Relaxed structures from a DFT study of a free-standing (101) film of 6 cation layers cut from polar orthorhombic (Pca21) ZrO2; polar axis c, bare

They can include metastable forms, forms that only their symmetry keeps from distorting, and reference structures, such as a clean host or a free molecule. Many lattices were held, and may come from another functional. Learned potentials proposed many of the starting structures, and made any amorphous part.

A film (24 O and 12 Zr atoms), relaxed in r2SCAN+rVV10:
36
Lattice="5.0622 0 0 0 7.3253 0 0 0 24.3" pbc="T T F"
O 2.082 5.896 6.977
O 4.663 2.969 7.219
Zr 1.088 4.191 7.73
Zr 1.185 0.137 7.766
O 2.045 2.059 7.767
O 4.858 5.789 7.835
Zr 3.724 2.416 8.896
O 4.627 0.617 8.986
O 2.529 4.266 9.255
O 2.137 7.15 9.501
O 0.028 3.955 9.642
Zr 3.846 5.92 9.554
O 2.843 2.205 10.917
Zr 1.509 3.812 11.198
O 5.024 6.284 11.15
O 0.383 1.965 11.412
Zr 1.512 0.291 11.461
O 2.591 5.569 11.564
O 0.058 4.148 12.736
Zr 4.043 2.104 12.838
O 2.917 0.427 12.887
O 2.491 3.433 13.149
Zr 4.04 5.908 13.102
O 0.315 0.186 13.383
Zr 1.315 3.799 14.746
O 2.559 5.761 14.658
O 4.67 2.566 14.798
O 5.06 5.451 15.045
O 2.096 1.776 15.314
Zr 1.193 7.303 15.404
O 4.574 0.332 16.53
Zr 3.718 2.256 16.532
O 2.328 3.927 16.466
Zr 3.619 5.525 16.571
O 2.13 6.745 17.08
O 4.615 3.82 17.323

A film (24 O and 12 Zr atoms), relaxed in r2SCAN+rVV10:
36
Lattice="5.0622 0 0 0 7.3253 0 0 0 24.3" pbc="T T F"
O 2.121 5.908 6.982
O 4.699 2.983 7.219
Zr 1.124 4.204 7.733
Zr 1.222 0.149 7.768
O 2.08 2.07 7.771
O 4.895 5.801 7.834
Zr 3.761 2.427 8.896
O 4.66 0.627 8.983
O 2.566 4.276 9.258
O 2.171 7.159 9.503
O 0.064 3.967 9.643
Zr 3.882 5.931 9.554
O 2.881 2.213 10.918
Zr 1.546 3.82 11.199
O 5.057 6.297 11.15
O 0.42 1.973 11.409
Zr 1.549 0.3 11.465
O 2.625 5.579 11.567
O 0.092 4.156 12.733
Zr 4.08 2.113 12.836
O 2.953 0.437 12.891
Zr 4.078 5.918 13.102
O 2.523 3.437 13.151
O 0.353 0.196 13.383
Zr 1.351 3.806 14.749
O 2.596 5.766 14.658
O 4.703 2.575 14.797
O 0.035 5.459 15.044
O 2.128 1.783 15.319
Zr 1.231 7.309 15.405
O 4.61 0.338 16.527
Zr 3.754 2.262 16.532
O 2.365 3.934 16.468
Zr 3.656 5.532 16.569
O 2.167 6.75 17.082
O 4.655 3.827 17.318

A film (24 O and 12 Zr atoms), relaxed in r2SCAN+rVV10:
36
Lattice="5.0622 0 0 0 7.3253 0 0 0 24.2" pbc="T T F"
O 4.65 2.841 7.016
O 2.347 5.799 7.161
O 2.132 2.039 7.267
Zr 1.309 0.173 7.511
Zr 1.02 4.068 7.544
O 4.974 5.884 7.574
Zr 3.645 2.204 8.71
O 0.131 0.89 8.986
O 2.458 3.989 9.015
O 2.569 0.176 9.109
Zr 3.647 5.698 9.107
O 4.995 3.879 9.367
O 2.725 2.13 10.716
O 4.783 6.331 10.709
Zr 1.269 0.322 10.916
Zr 1.41 3.745 10.992
O 2.375 5.615 10.959
O 0.283 2.024 11.518
O 2.499 0.262 12.524
O 0.242 4.474 12.541
Zr 3.753 5.788 12.639
Zr 3.722 1.865 12.791
O 2.678 3.707 12.755
O 4.937 0.084 13.235
Zr 1.299 3.838 14.38
O 2.574 5.697 14.382
O 4.684 2.642 14.499
O 2.29 1.809 14.579
Zr 1.252 0.022 14.947
O 0.098 5.463 15.089
O 2.218 3.856 16.147
O 0.055 0.696 16.339
Zr 3.69 2.084 16.258
Zr 3.576 5.362 16.297
O 2.644 7.182 16.541
O 4.416 3.664 17.184
